Relaxed surfaces of Ir2Nb7B10 (Cmmm)

Miller indices refer to the conventional cell with roughly a = 3.1 Å, b = 39.2 Å, c = 3.4 Å. A slab's termination, or an adsorbate's site, needn't be the most stable one. Unless it was free, the lattice is the bulk crystal's, which may come from another functional.

A (010) slab with B6Ir2Nb4 beyond the crystal's formula (B16Ir4Nb11), relaxed in r2SCAN:
31
Lattice="3.0692 0 0 0 3.3915 0 0 0 45.403" pbc="T T F"
Ir 0 0 7.626
Nb 1.535 1.696 8.988
B 0 0 9.827
B 1.535 0 10.723
Nb 0 1.696 11.609
B 1.535 0 12.522
B 0 0 13.406
Nb 1.535 1.696 14.293
B 0 0 15.213
B 1.535 0 16.148
Nb 0 1.696 16.867
Ir 1.535 0 18.516
Nb 0 1.696 20.129
B 1.535 0 20.862
B 0 0 21.79
Nb 1.535 1.696 22.702
B 0 0 23.613
B 1.535 0 24.541
Nb 0 1.696 25.274
Ir 1.535 0 26.887
Nb 0 1.696 28.536
B 1.535 0 29.255
B 0 0 30.19
Nb 1.535 1.696 31.11
B 0 0 31.997
B 1.535 0 32.881
Nb 0 1.696 33.794
B 1.535 0 34.68
B 0 0 35.576
Nb 1.535 1.696 36.415
Ir 0 0 37.777

A (010) slab with B4Ir2Nb3 beyond the crystal's formula (B14Ir4Nb10), relaxed in r2SCAN:
28
Lattice="3.0692 0 0 0 3.3915 0 0 0 42.6456" pbc="T T F"
Ir 0 0 7.572
Nb 1.535 1.696 8.93
B 0 0 9.775
B 1.535 0 10.661
Nb 0 1.696 11.56
B 1.535 0 12.483
B 0 0 13.411
Nb 1.535 1.696 14.136
Ir 0 0 15.764
Nb 1.535 1.696 17.412
B 0 0 18.133
B 1.535 0 19.071
Nb 0 1.696 19.981
B 1.535 0 20.879
B 0 0 21.766
Nb 1.535 1.696 22.665
B 0 0 23.574
B 1.535 0 24.513
Nb 0 1.696 25.234
Ir 1.535 0 26.882
Nb 0 1.696 28.51
B 1.535 0 29.235
B 0 0 30.162
Nb 1.535 1.696 31.085
B 0 0 31.984
B 1.535 0 32.871
Nb 0 1.696 33.715
Ir 1.535 0 35.073

A (010) slab with B2Nb beyond the crystal's formula (B32Ir6Nb22), relaxed in r2SCAN:
60
Lattice="3.3915 0 0 0 6.1384 0 0 0 45.403" pbc="T T F"
Ir 0 0 7.64
Nb 1.696 1.565 9.061
Nb 1.696 4.573 9.061
B 0 0 9.811
B 0 3.069 9.801
B 0 1.536 10.72
B 0 4.603 10.72
Nb 1.696 0 11.644
Nb 1.696 3.069 11.667
B 0 1.531 12.54
B 0 4.607 12.54
B 0 0 13.428
B 0 3.069 13.43
Nb 1.696 1.529 14.33
Nb 1.696 4.609 14.33
B 0 0 15.243
B 0 3.069 15.226
B 0 1.53 16.177
B 0 4.609 16.177
Nb 1.696 0 16.932
Nb 1.696 3.069 16.871
Ir 0 1.674 18.524
Ir 0 4.465 18.524
Nb 1.696 0 20.089
Nb 1.696 3.069 20.165
B 0 1.528 20.86
B 0 4.61 20.86
B 0 0 21.779
B 0 3.069 21.801
Nb 1.696 1.522 22.702
Nb 1.696 4.617 22.702
B 0 0 23.624
B 0 3.069 23.602
B 0 1.528 24.543
B 0 4.61 24.543
Nb 1.696 3.069 25.238
Nb 1.696 0 25.314
Ir 0 1.674 26.879
Ir 0 4.465 26.879
Nb 1.696 0 28.471
Nb 1.696 3.069 28.532
B 0 1.53 29.226
B 0 4.609 29.226
B 0 0 30.16
B 0 3.069 30.177
Nb 1.696 1.529 31.073
Nb 1.696 4.609 31.073
B 0 0 31.975
B 0 3.069 31.973
B 0 1.531 32.863
B 0 4.607 32.863
Nb 1.696 3.069 33.736
Nb 1.696 0 33.759
B 0 1.536 34.683
B 0 4.603 34.683
B 0 0 35.592
B 0 3.069 35.602
Nb 1.696 1.565 36.342
Nb 1.696 4.573 36.342
Ir 0 0 37.763

A (010) slab with B6Nb4 beyond the crystal's formula (B16Ir2Nb11), relaxed in r2SCAN:
29
Lattice="3.0692 0 0 0 3.3915 0 0 0 42.1028" pbc="T T F"
Nb 0 1.696 7.429
B 1.535 0 8.111
B 0 0 9.019
Nb 1.535 1.696 9.966
B 0 0 10.86
B 1.535 0 11.745
Nb 0 1.696 12.647
B 1.535 0 13.556
B 0 0 14.498
Nb 1.535 1.696 15.216
Ir 0 0 16.864
Nb 1.535 1.696 18.479
B 0 0 19.211
B 1.535 0 20.138
Nb 0 1.696 21.051
B 1.535 0 21.964
B 0 0 22.891
Nb 1.535 1.696 23.624
Ir 0 0 25.239
Nb 1.535 1.696 26.886
B 0 0 27.605
B 1.535 0 28.546
Nb 0 1.696 29.455
B 1.535 0 30.358
B 0 0 31.243
Nb 1.535 1.696 32.137
B 0 0 33.084
B 1.535 0 33.992
Nb 0 1.696 34.674

A (010) slab with B4Nb3 beyond the crystal's formula (B14Ir2Nb10), relaxed in r2SCAN:
26
Lattice="3.0692 0 0 0 3.3915 0 0 0 39.4226" pbc="T T F"
Nb 0 1.696 7.447
B 1.535 0 8.116
B 0 0 9.022
Nb 1.535 1.696 9.975
B 0 0 10.879
B 1.535 0 11.797
Nb 0 1.696 12.551
Ir 1.535 0 14.143
Nb 0 1.696 15.802
B 1.535 0 16.517
B 0 0 17.458
Nb 1.535 1.696 18.37
B 0 0 19.268
B 1.535 0 20.154
Nb 0 1.696 21.053
B 1.535 0 21.964
B 0 0 22.905
Nb 1.535 1.696 23.621
Ir 0 0 25.28
Nb 1.535 1.696 26.872
B 0 0 27.625
B 1.535 0 28.544
Nb 0 1.696 29.447
B 1.535 0 30.401
B 0 0 31.306
Nb 1.535 1.696 31.976

A (010) slab with B2Nb2 beyond the crystal's formula (B12Ir2Nb9), relaxed in r2SCAN:
23
Lattice="3.0692 0 0 0 3.3915 0 0 0 36.9584" pbc="T T F"
Nb 0 1.696 7.571
B 1.535 0 8.239
B 0 0 9.147
Nb 1.535 1.696 10.096
B 0 0 11.001
B 1.535 0 11.924
Nb 0 1.696 12.669
Ir 1.535 0 14.275
Nb 0 1.696 15.91
B 1.535 0 16.631
B 0 0 17.567
Nb 1.535 1.696 18.479
B 0 0 19.392
B 1.535 0 20.327
Nb 0 1.696 21.049
Ir 1.535 0 22.683
Nb 0 1.696 24.289
B 1.535 0 25.035
B 0 0 25.957
Nb 1.535 1.696 26.863
B 0 0 27.811
B 1.535 0 28.72
Nb 0 1.696 29.388
